Relaxed crystal structures

CaGa2Ge2As2 (R-3m), relaxed in r2SCAN+rVV10:
{"group": "R-3m", "cell": {"a": 3.981, "c": 34.583}, "sites": [["Ca", "3a", 0, 0, 0], ["Ga", "6c", 0, 0, 0.2487], ["Ge", "6c", 0, 0, 0.1785], ["As", "6c", 0, 0, 0.3886]]}

SrGa2Ge2As2 (R-3m), relaxed in r2SCAN+rVV10:
{"group": "R-3m", "cell": {"a": 4.027, "c": 35.341}, "sites": [["Sr", "3a", 0, 0, 0], ["Ga", "6c", 0, 0, 0.2468], ["Ge", "6c", 0, 0, 0.1779], ["As", "6c", 0, 0, 0.392]]}

CaAl2Ge2As2 (R-3m), relaxed in r2SCAN+rVV10:
{"group": "R-3m", "cell": {"a": 3.973, "c": 34.931}, "sites": [["Ca", "3a", 0, 0, 0], ["Al", "6c", 0, 0, 0.2491], ["Ge", "6c", 0, 0, 0.1788], ["As", "6c", 0, 0, 0.3882]]}

MgGa2Ge2As2 (R-3m), relaxed in r2SCAN+rVV10:
{"group": "R-3m", "cell": {"a": 3.913, "c": 33.913}, "sites": [["Mg", "3a", 0, 0, 0], ["Ga", "6c", 0, 0, 0.2509], ["Ge", "6c", 0, 0, 0.1792], ["As", "6c", 0, 0, 0.3839]]}

SrGa2Si2As2 (R-3m), relaxed in r2SCAN+rVV10:
{"group": "R-3m", "cell": {"a": 3.973, "c": 35.076}, "sites": [["Sr", "3a", 0, 0, 0], ["Ga", "6c", 0, 0, 0.2452], ["Si", "6c", 0, 0, 0.1769], ["As", "6c", 0, 0, 0.3928]]}

CaGa2Si2As2 (R-3m), relaxed in r2SCAN+rVV10:
{"group": "R-3m", "cell": {"a": 3.927, "c": 34.335}, "sites": [["Ca", "3a", 0, 0, 0], ["Ga", "6c", 0, 0, 0.2471], ["Si", "6c", 0, 0, 0.1774], ["As", "6c", 0, 0, 0.3893]]}

BaGa2Si2As2 (R-3m), relaxed in r2SCAN+rVV10:
{"group": "R-3m", "cell": {"a": 4.012, "c": 35.921}, "sites": [["Ba", "3a", 0, 0, 0], ["Ga", "6c", 0, 0, 0.2432], ["Si", "6c", 0, 0, 0.1764], ["As", "6c", 0, 0, 0.3964]]}

CaGa2Si2As2 (P-3m1), relaxed in r2SCAN+rVV10:
{"group": "P-3m1", "cell": {"a": 3.913, "c": 11.513}, "sites": [["Ca", "1a", 0, 0, 0], ["As", "2d", "1/3", "2/3", 0.1673], ["Ga", "2d", "1/3", "2/3", 0.7415], ["Si", "2d", "1/3", "2/3", 0.5324]]}

CaGa2Si2As2 (R-3m), relaxed in r2SCAN+rVV10:
{"group": "R-3m", "cell": {"a": 3.926, "c": 68.698}, "sites": [["Ca", "6c", 0, 0, 0.3941], ["Ga", "6c", 0, 0, 0.0176], ["Ga", "6c", 0, 0, 0.2295], ["Si", "6c", 0, 0, 0.1947], ["Si", "6c", 0, 0, 0.4828], ["As", "6c", 0, 0, 0.3006], ["As", "6c", 0, 0, 0.0887]]}
